Relaxed structures from a DFT study of these cases:
- trimethylaluminium adsorbed on bare TiN(100)
- the reaction AlMe3 → C3H8Al* + H* (by C-H scission, with the H going to the surface's N; AlMe3 = trimethylaluminium) on bare TiN(100)
- the reaction AlMe3 → AlMe2* + Me* (AlMe3 = trimethylaluminium) on bare TiN(100)
- the reaction AlMe3 → C3H8Al* + H* (by C-H scission, on the surface's metal atoms; AlMe3 = trimethylaluminium) on bare TiN(100)

They can include metastable forms and reference structures, such as a clean host or a free molecule. Learned potentials proposed many of the starting structures, and made any amorphous part.

A slab (AlC3H9N52Ti52), relaxed in r2SCAN+rVV10 with the first 52 atoms held:
117
Lattice="10.77 0 0 0 10.77 0 0 0 25" pbc="T T F"
N 0 0 6
Ti 2.071 0.414 6
N 4.142 0.828 6
Ti 6.214 1.243 6
N 8.285 1.657 6
Ti 10.356 2.071 6
N 1.657 2.485 6
Ti 3.728 2.9 6
N 5.799 3.314 6
Ti 7.87 3.728 6
N 9.942 4.142 6
Ti 1.243 4.557 6
N 3.314 4.971 6
Ti 5.385 5.385 6
N 7.456 5.799 6
Ti 9.527 6.214 6
N 0.828 6.628 6
Ti 2.9 7.042 6
N 4.971 7.456 6
Ti 7.042 7.87 6
N 9.113 8.285 6
Ti 0.414 8.699 6
N 2.485 9.113 6
Ti 4.557 9.527 6
N 6.628 9.942 6
Ti 8.699 10.356 6
Ti 0 0 8.112
N 2.071 0.414 8.112
Ti 4.142 0.828 8.112
N 6.214 1.243 8.112
Ti 8.285 1.657 8.112
N 10.356 2.071 8.112
Ti 1.657 2.485 8.112
N 3.728 2.9 8.112
Ti 5.799 3.314 8.112
N 7.87 3.728 8.112
Ti 9.942 4.142 8.112
N 1.243 4.557 8.112
Ti 3.314 4.971 8.112
N 5.385 5.385 8.112
Ti 7.456 5.799 8.112
N 9.527 6.214 8.112
Ti 0.828 6.628 8.112
N 2.9 7.042 8.112
Ti 4.971 7.456 8.112
N 7.042 7.87 8.112
Ti 9.113 8.285 8.112
N 0.414 8.699 8.112
Ti 2.485 9.113 8.112
N 4.557 9.527 8.112
Ti 6.628 9.942 8.112
N 8.699 10.356 8.112
N 0 0 10.238
Ti 2.068 0.435 10.23
N 4.14 0.832 10.24
Ti 6.208 1.241 10.217
N 8.287 1.659 10.238
Ti 10.372 2.081 10.236
N 1.656 2.487 10.248
N 5.797 3.313 10.241
Ti 7.877 3.73 10.226
N 9.947 4.143 10.243
N 3.314 4.968 10.248
Ti 5.368 5.381 10.231
N 7.454 5.799 10.237
Ti 9.537 6.21 10.219
N 0.832 6.623 10.243
Ti 2.898 7.018 10.234
N 4.969 7.455 10.236
Ti 7.042 7.872 10.218
N 9.113 8.285 10.235
Ti 0.416 8.693 10.227
N 2.486 9.113 10.24
Ti 4.557 9.526 10.217
N 6.627 9.942 10.235
Ti 8.696 10.359 10.217
Ti 3.705 2.913 10.253
Ti 1.26 4.546 10.294
Ti 4.16 0.825 12.232
Ti 8.285 1.648 12.231
Ti 5.818 3.301 12.234
Ti 9.875 4.146 12.243
Ti 7.444 5.809 12.228
Ti 0.808 6.689 12.243
Ti 4.976 7.478 12.229
Ti 9.098 8.284 12.229
Ti 2.493 9.122 12.229
Ti 6.63 9.943 12.23
Ti 10.755 10.746 12.231
Ti 1.656 2.411 12.312
Ti 3.384 4.99 12.312
N 2.075 0.394 12.374
N 6.217 1.238 12.385
N 10.339 2.061 12.368
N 3.746 2.888 12.384
N 7.868 3.728 12.398
N 5.404 5.394 12.374
N 9.517 6.221 12.358
N 2.902 7.06 12.367
N 7.041 7.876 12.386
N 0.408 8.699 12.398
N 4.561 9.529 12.386
N 8.694 10.354 12.384
N 1.237 4.559 12.469
H 1.844 1.559 14.438
Al 1.475 4.399 14.386
H 4.239 5.149 14.44
C 1.423 2.454 14.912
C 3.25 5.196 14.912
H 9.769 4.994 15.074
H 10.739 6.452 15.078
H 0.399 2.195 15.196
H 3.096 6.242 15.192
C 0.006 5.375 15.288
H 2.009 2.535 15.837
H 3.4 4.627 15.84
H 0.146 5.279 16.372

A slab (AlC3H9N52Ti52), relaxed in r2SCAN+rVV10 with the first 52 atoms held:
117
Lattice="10.77 0 0 0 10.77 0 0 0 25" pbc="T T F"
N 0 0 6
Ti 2.071 0.414 6
N 4.142 0.828 6
Ti 6.214 1.243 6
N 8.285 1.657 6
Ti 10.356 2.071 6
N 1.657 2.485 6
Ti 3.728 2.9 6
N 5.799 3.314 6
Ti 7.87 3.728 6
N 9.942 4.142 6
Ti 1.243 4.557 6
N 3.314 4.971 6
Ti 5.385 5.385 6
N 7.456 5.799 6
Ti 9.527 6.214 6
N 0.828 6.628 6
Ti 2.9 7.042 6
N 4.971 7.456 6
Ti 7.042 7.87 6
N 9.113 8.285 6
Ti 0.414 8.699 6
N 2.485 9.113 6
Ti 4.557 9.527 6
N 6.628 9.942 6
Ti 8.699 10.356 6
Ti 0 0 8.112
N 2.071 0.414 8.112
Ti 4.142 0.828 8.112
N 6.214 1.243 8.112
Ti 8.285 1.657 8.112
N 10.356 2.071 8.112
Ti 1.657 2.485 8.112
N 3.728 2.9 8.112
Ti 5.799 3.314 8.112
N 7.87 3.728 8.112
Ti 9.942 4.142 8.112
N 1.243 4.557 8.112
Ti 3.314 4.971 8.112
N 5.385 5.385 8.112
Ti 7.456 5.799 8.112
N 9.527 6.214 8.112
Ti 0.828 6.628 8.112
N 2.9 7.042 8.112
Ti 4.971 7.456 8.112
N 7.042 7.87 8.112
Ti 9.113 8.285 8.112
N 0.414 8.699 8.112
Ti 2.485 9.113 8.112
N 4.557 9.527 8.112
Ti 6.628 9.942 8.112
N 8.699 10.356 8.112
N 0 -0.001 10.238
Ti 2.091 0.418 10.227
N 4.142 0.83 10.247
N 8.28 1.655 10.24
Ti 10.351 2.07 10.225
N 1.658 2.486 10.237
Ti 3.74 2.883 10.239
N 5.801 3.309 10.245
Ti 7.864 3.72 10.221
N 9.942 4.142 10.235
Ti 1.248 4.56 10.218
N 3.317 4.968 10.24
Ti 5.387 5.376 10.23
N 7.456 5.802 10.238
Ti 9.528 6.213 10.218
N 0.83 6.628 10.235
Ti 2.9 7.045 10.217
N 4.97 7.459 10.242
Ti 7.038 7.887 10.233
N 9.112 8.286 10.236
Ti 0.413 8.697 10.217
N 2.489 9.115 10.239
N 6.625 9.943 10.249
Ti 8.676 10.356 10.23
Ti 6.199 1.229 10.295
Ti 4.571 9.551 10.251
Ti 8.348 1.675 12.235
Ti 1.635 2.499 12.23
Ti 9.942 4.157 12.228
Ti 3.305 4.969 12.233
Ti 7.466 5.813 12.23
Ti 0.83 6.626 12.23
Ti 4.96 7.44 12.235
Ti 9.134 8.28 12.23
Ti 2.481 9.093 12.23
Ti 0.009 10.762 12.227
Ti 4.065 0.823 12.313
Ti 5.805 3.38 12.254
Ti 6.649 9.877 12.306
N 2.047 0.409 12.368
N 10.356 2.077 12.396
N 3.717 2.915 12.37
N 7.881 3.737 12.357
N 1.242 4.561 12.385
N 5.386 5.388 12.401
N 9.533 6.214 12.386
N 2.896 7.038 12.385
N 7.051 7.856 12.384
N 0.416 8.694 12.385
N 4.546 9.509 12.383
N 8.716 10.355 12.363
N 6.216 1.248 12.468
H 3.179 0.514 14.432
Al 6.009 1.06 14.384
H 6.857 9.133 14.479
C 4.053 0.995 14.884
H 6.333 3.628 14.916
C 6.902 10.122 14.956
H 3.737 2.001 15.174
H 7.851 2.791 15.165
H 7.958 10.3 15.179
C 6.766 2.674 15.254
H 4.194 0.418 15.809
H 6.391 9.95 15.912
H 6.536 2.617 16.325

A slab (AlC3H9N52Ti52), relaxed in r2SCAN+rVV10 with the first 52 atoms held:
117
Lattice="10.77 0 0 0 10.77 0 0 0 25" pbc="T T F"
N 0 0 6
Ti 2.071 0.414 6
N 4.142 0.828 6
Ti 6.214 1.243 6
N 8.285 1.657 6
Ti 10.356 2.071 6
N 1.657 2.485 6
Ti 3.728 2.9 6
N 5.799 3.314 6
Ti 7.87 3.728 6
N 9.942 4.142 6
Ti 1.243 4.557 6
N 3.314 4.971 6
Ti 5.385 5.385 6
N 7.456 5.799 6
Ti 9.527 6.214 6
N 0.828 6.628 6
Ti 2.9 7.042 6
N 4.971 7.456 6
Ti 7.042 7.87 6
N 9.113 8.285 6
Ti 0.414 8.699 6
N 2.485 9.113 6
Ti 4.557 9.527 6
N 6.628 9.942 6
Ti 8.699 10.356 6
Ti 0 0 8.112
N 2.071 0.414 8.112
Ti 4.142 0.828 8.112
N 6.214 1.243 8.112
Ti 8.285 1.657 8.112
N 10.356 2.071 8.112
Ti 1.657 2.485 8.112
N 3.728 2.9 8.112
Ti 5.799 3.314 8.112
N 7.87 3.728 8.112
Ti 9.942 4.142 8.112
N 1.243 4.557 8.112
Ti 3.314 4.971 8.112
N 5.385 5.385 8.112
Ti 7.456 5.799 8.112
N 9.527 6.214 8.112
Ti 0.828 6.628 8.112
N 2.9 7.042 8.112
Ti 4.971 7.456 8.112
N 7.042 7.87 8.112
Ti 9.113 8.285 8.112
N 0.414 8.699 8.112
Ti 2.485 9.113 8.112
N 4.557 9.527 8.112
Ti 6.628 9.942 8.112
N 8.699 10.356 8.112
Ti 2.067 0.415 10.226
N 4.142 0.829 10.238
Ti 6.224 1.225 10.237
N 8.286 1.653 10.242
Ti 10.352 2.061 10.221
N 1.657 2.486 10.236
Ti 3.731 2.903 10.218
N 5.801 3.311 10.239
Ti 7.87 3.721 10.227
N 9.941 4.144 10.237
Ti 1.246 4.556 10.218
N 3.316 4.972 10.235
Ti 5.386 5.389 10.217
N 7.456 5.802 10.241
Ti 9.521 6.231 10.231
N 0.827 6.628 10.237
Ti 2.897 7.041 10.218
N 4.974 7.458 10.239
N 9.111 8.286 10.249
Ti 0.393 8.698 10.23
N 2.485 9.114 10.239
Ti 4.577 9.531 10.228
N 6.629 9.942 10.247
N 10.767 10.766 10.241
Ti 7.056 7.894 10.251
Ti 8.688 10.341 10.294
Ti 0.063 0.019 12.239
Ti 4.12 0.844 12.23
Ti 8.288 1.723 12.245
Ti 1.657 2.5 12.229
Ti 5.789 3.313 12.232
Ti 9.951 4.156 12.229
Ti 3.316 4.969 12.23
Ti 7.444 5.781 12.234
Ti 0.848 6.623 12.229
Ti 4.967 7.439 12.232
Ti 2.494 9.104 12.228
Ti 9.135 8.216 12.31
Ti 6.554 9.94 12.312
N 2.071 0.421 12.397
N 6.203 1.258 12.371
N 10.364 2.081 12.357
N 3.727 2.905 12.386
N 7.871 3.731 12.398
N 1.248 4.557 12.385
N 5.381 5.383 12.385
N 9.536 6.196 12.379
N 2.902 7.038 12.386
N 7.03 7.853 12.383
N 0.432 8.697 12.364
N 4.535 9.523 12.371
N 8.702 10.362 12.469
H 5.682 9.747 14.414
Al 8.53 10.137 14.385
H 9.262 7.387 14.482
C 9.365 8.385 14.926
C 6.58 10.142 14.902
H 9.041 1.873 15.027
H 10.521 0.942 15.114
H 10.428 8.521 15.14
H 6.323 0.383 15.23
C 9.439 0.882 15.283
H 6.66 9.515 15.8
H 8.852 8.273 15.891
H 9.299 0.772 16.366

A slab (AlC3H9N52Ti52), relaxed in r2SCAN+rVV10 with the first 52 atoms held:
117
Lattice="10.77 0 0 0 10.77 0 0 0 25" pbc="T T F"
N 0 0 6
Ti 2.071 0.414 6
N 4.142 0.828 6
Ti 6.214 1.243 6
N 8.285 1.657 6
Ti 10.356 2.071 6
N 1.657 2.485 6
Ti 3.728 2.9 6
N 5.799 3.314 6
Ti 7.87 3.728 6
N 9.942 4.142 6
Ti 1.243 4.557 6
N 3.314 4.971 6
Ti 5.385 5.385 6
N 7.456 5.799 6
Ti 9.527 6.214 6
N 0.828 6.628 6
Ti 2.9 7.042 6
N 4.971 7.456 6
Ti 7.042 7.87 6
N 9.113 8.285 6
Ti 0.414 8.699 6
N 2.485 9.113 6
Ti 4.557 9.527 6
N 6.628 9.942 6
Ti 8.699 10.356 6
Ti 0 0 8.112
N 2.071 0.414 8.112
Ti 4.142 0.828 8.112
N 6.214 1.243 8.112
Ti 8.285 1.657 8.112
N 10.356 2.071 8.112
Ti 1.657 2.485 8.112
N 3.728 2.9 8.112
Ti 5.799 3.314 8.112
N 7.87 3.728 8.112
Ti 9.942 4.142 8.112
N 1.243 4.557 8.112
Ti 3.314 4.971 8.112
N 5.385 5.385 8.112
Ti 7.456 5.799 8.112
N 9.527 6.214 8.112
Ti 0.828 6.628 8.112
N 2.9 7.042 8.112
Ti 4.971 7.456 8.112
N 7.042 7.87 8.112
Ti 9.113 8.285 8.112
N 0.414 8.699 8.112
Ti 2.485 9.113 8.112
N 4.557 9.527 8.112
Ti 6.628 9.942 8.112
N 8.699 10.356 8.112
Ti 2.058 0.407 10.228
N 4.14 0.828 10.236
Ti 6.217 1.245 10.217
N 8.287 1.655 10.24
Ti 10.359 2.055 10.235
N 1.657 2.487 10.239
Ti 3.729 2.899 10.219
N 5.801 3.314 10.235
Ti 7.871 3.731 10.218
N 9.943 4.143 10.242
Ti 1.242 4.569 10.234
N 3.314 4.971 10.237
Ti 5.383 5.383 10.218
N 7.459 5.799 10.237
Ti 9.536 6.234 10.24
N 0.825 6.63 10.247
Ti 2.881 7.041 10.225
N 4.971 7.456 10.237
Ti 7.061 7.873 10.227
N 9.112 8.286 10.246
N 2.481 9.111 10.239
Ti 4.552 9.527 10.222
N 6.63 9.942 10.237
Ti 8.718 10.343 10.242
N 0.002 10.766 10.248
Ti 0.398 8.696 10.295
Ti 4.143 0.841 12.229
Ti 8.272 1.659 12.233
Ti 1.669 2.504 12.233
Ti 5.8 3.312 12.231
Ti 9.934 4.128 12.235
Ti 3.333 4.969 12.232
Ti 7.451 5.781 12.229
Ti 4.985 7.449 12.227
Ti 2.552 9.121 12.23
Ti 6.606 9.954 12.228
Ti 0.006 0.066 12.286
Ti 0.849 6.566 12.278
Ti 9.032 8.274 12.309
N 2.086 0.423 12.362
N 6.212 1.247 12.386
N 10.355 2.081 12.398
N 3.735 2.901 12.386
N 7.867 3.726 12.386
N 1.251 4.55 12.398
N 5.387 5.381 12.386
N 9.521 6.194 12.367
N 2.914 7.041 12.361
N 7.022 7.864 12.373
N 4.557 9.53 12.395
N 8.684 10.37 12.369
N 0.413 8.698 12.465
Al 0.126 8.655 14.375
H 0.061 0.617 14.592
H 1.137 6.152 14.644
H 8.109 8.865 14.698
H 8.635 7.176 14.843
C 8.97 8.214 14.862
C 1.205 7.149 15.112
C 0.491 10.492 15.072
H 2.273 7.363 15.199
H 1.556 10.706 15.195
H 9.244 8.404 15.913
H 0.82 6.979 16.126
H 0.038 10.506 16.072

A slab (AlC3H9N52Ti52, net moment 0.6 μB), relaxed in r2SCAN+rVV10 with the first 52 atoms held:
117
Lattice="10.77 0 0 0 10.77 0 0 0 25" pbc="T T F"
N 0 0 6
Ti 2.071 0.414 6
N 4.142 0.828 6
Ti 6.214 1.243 6
N 8.285 1.657 6
Ti 10.356 2.071 6
N 1.657 2.485 6
Ti 3.728 2.9 6
N 5.799 3.314 6
Ti 7.87 3.728 6
N 9.942 4.142 6
Ti 1.243 4.557 6
N 3.314 4.971 6
Ti 5.385 5.385 6
N 7.456 5.799 6
Ti 9.527 6.214 6
N 0.828 6.628 6
Ti 2.9 7.042 6
N 4.971 7.456 6
Ti 7.042 7.87 6
N 9.113 8.285 6
Ti 0.414 8.699 6
N 2.485 9.113 6
Ti 4.557 9.527 6
N 6.628 9.942 6
Ti 8.699 10.356 6
Ti 0 0 8.112
N 2.071 0.414 8.112
Ti 4.142 0.828 8.112
N 6.214 1.243 8.112
Ti 8.285 1.657 8.112
N 10.356 2.071 8.112
Ti 1.657 2.485 8.112
N 3.728 2.9 8.112
Ti 5.799 3.314 8.112
N 7.87 3.728 8.112
Ti 9.942 4.142 8.112
N 1.243 4.557 8.112
Ti 3.314 4.971 8.112
N 5.385 5.385 8.112
Ti 7.456 5.799 8.112
N 9.527 6.214 8.112
Ti 0.828 6.628 8.112
N 2.9 7.042 8.112
Ti 4.971 7.456 8.112
N 7.042 7.87 8.112
Ti 9.113 8.285 8.112
N 0.414 8.699 8.112
Ti 2.485 9.113 8.112
N 4.557 9.527 8.112
Ti 6.628 9.942 8.112
N 8.699 10.356 8.112
N -0.001 0.001 10.24
Ti 2.064 0.444 10.221
N 4.141 0.828 10.243
Ti 6.212 1.261 10.23
N 8.287 1.66 10.248
Ti 10.377 2.077 10.232
N 1.656 2.485 10.243
Ti 3.701 2.892 10.217
N 9.942 4.14 10.245
Ti 1.252 4.526 10.217
N 3.315 4.97 10.243
Ti 5.398 5.372 10.236
N 7.457 5.794 10.244
Ti 9.52 6.206 10.229
N 0.828 6.623 10.239
Ti 2.899 7.039 10.218
N 4.97 7.454 10.238
Ti 7.044 7.855 10.235
N 9.114 8.288 10.238
Ti 0.417 8.704 10.218
N 2.484 9.119 10.237
Ti 4.552 9.53 10.219
N 6.625 9.942 10.239
Ti 8.695 10.373 10.236
N 5.793 3.313 10.253
Ti 7.859 3.722 10.3
Ti 0.018 -0.001 12.236
Ti 4.134 0.813 12.24
Ti 10.01 4.149 12.233
Ti 3.292 4.98 12.239
Ti 0.827 6.647 12.226
Ti 4.954 7.454 12.231
Ti 9.124 8.305 12.233
Ti 2.487 9.104 12.228
Ti 6.614 9.926 12.232
Ti 8.293 1.58 12.273
Ti 5.709 3.302 12.292
Ti 7.458 5.877 12.272
N 2.073 0.401 12.363
N 6.202 1.224 12.37
N 10.357 2.067 12.351
N 3.722 2.897 12.367
N 7.892 3.733 12.426
N 1.24 4.568 12.362
N 5.369 5.395 12.372
N 9.538 6.222 12.374
N 2.896 7.043 12.387
N 7.037 7.879 12.399
N 0.419 8.7 12.385
N 4.549 9.525 12.384
N 8.703 10.345 12.397
Ti 1.663 2.47 12.524
Al 7.563 3.655 14.293
H 8.422 1.098 14.582
H 7.399 6.339 14.611
C 1.62 2.459 14.683
H 1.165 1.54 15.069
C 8.411 2.061 15.116
H 2.633 2.529 15.096
H 1.045 3.306 15.075
C 7.75 5.44 15.142
H 9.448 2.26 15.402
H 8.785 5.642 15.432
H 7.849 1.84 16.03
H 7.147 5.428 16.057

A slab (AlC3H9N52Ti52), relaxed in r2SCAN+rVV10 with the first 52 atoms held:
117
Lattice="10.77 0 0 0 10.77 0 0 0 25" pbc="T T F"
N 0 0 6
Ti 2.071 0.414 6
N 4.142 0.828 6
Ti 6.214 1.243 6
N 8.285 1.657 6
Ti 10.356 2.071 6
N 1.657 2.485 6
Ti 3.728 2.9 6
N 5.799 3.314 6
Ti 7.87 3.728 6
N 9.942 4.142 6
Ti 1.243 4.557 6
N 3.314 4.971 6
Ti 5.385 5.385 6
N 7.456 5.799 6
Ti 9.527 6.214 6
N 0.828 6.628 6
Ti 2.9 7.042 6
N 4.971 7.456 6
Ti 7.042 7.87 6
N 9.113 8.285 6
Ti 0.414 8.699 6
N 2.485 9.113 6
Ti 4.557 9.527 6
N 6.628 9.942 6
Ti 8.699 10.356 6
Ti 0 0 8.112
N 2.071 0.414 8.112
Ti 4.142 0.828 8.112
N 6.214 1.243 8.112
Ti 8.285 1.657 8.112
N 10.356 2.071 8.112
Ti 1.657 2.485 8.112
N 3.728 2.9 8.112
Ti 5.799 3.314 8.112
N 7.87 3.728 8.112
Ti 9.942 4.142 8.112
N 1.243 4.557 8.112
Ti 3.314 4.971 8.112
N 5.385 5.385 8.112
Ti 7.456 5.799 8.112
N 9.527 6.214 8.112
Ti 0.828 6.628 8.112
N 2.9 7.042 8.112
Ti 4.971 7.456 8.112
N 7.042 7.87 8.112
Ti 9.113 8.285 8.112
N 0.414 8.699 8.112
Ti 2.485 9.113 8.112
N 4.557 9.527 8.112
Ti 6.628 9.942 8.112
N 8.699 10.356 8.112
N 4.134 0.827 10.239
Ti 6.207 1.246 10.229
N 8.292 1.663 10.244
Ti 3.684 2.888 10.219
N 5.799 3.314 10.238
Ti 7.909 3.736 10.218
N 9.945 4.139 10.236
Ti 1.218 4.523 10.221
N 3.309 4.969 10.242
Ti 5.393 5.382 10.22
N 7.46 5.798 10.237
Ti 9.535 6.185 10.223
N 0.829 6.622 10.249
Ti 2.894 7.047 10.239
N 4.971 7.453 10.236
Ti 7.042 7.868 10.22
N 9.118 8.282 10.239
Ti 0.426 8.714 10.242
Ti 4.537 9.525 10.225
N 6.629 9.943 10.236
Ti 8.72 10.369 10.224
N 10.766 0.006 10.251
Ti 2.045 0.427 10.281
Ti 10.39 2.09 10.254
N 1.657 2.482 10.266
N 2.48 9.118 10.252
Ti 4.197 0.836 12.229
Ti 8.257 1.67 12.236
Ti 5.802 3.326 12.221
Ti 3.331 4.99 12.233
Ti 7.457 5.798 12.236
Ti 0.817 6.62 12.24
Ti 4.988 7.451 12.231
Ti 9.107 8.274 12.225
Ti 6.639 9.936 12.224
N 3.748 2.909 12.332
Ti 2.508 9.048 12.287
Ti 10.702 10.755 12.321
N 2.069 0.392 12.418
N 6.211 1.247 12.394
N 10.35 2.081 12.365
N 7.856 3.728 12.352
N 1.248 4.568 12.364
N 5.391 5.383 12.384
N 9.521 6.227 12.351
N 2.908 7.031 12.4
N 7.043 7.868 12.384
N 0.406 8.677 12.361
N 4.572 9.525 12.352
N 8.676 10.351 12.361
Ti 9.917 4.146 12.461
Ti 1.671 2.581 12.568
H 9.846 4.197 14.21
Al 1.783 0.385 14.394
H 9.7 0.331 14.581
C 1.952 2.309 14.64
H 2.819 8.627 14.596
C 10.641 10.607 14.828
H 10.459 9.536 14.938
H 2.899 2.716 15.004
C 2.886 9.627 15.058
H 1.118 2.735 15.208
H 3.953 9.843 15.153
H 0.076 0.219 15.841
H 2.496 9.455 16.07
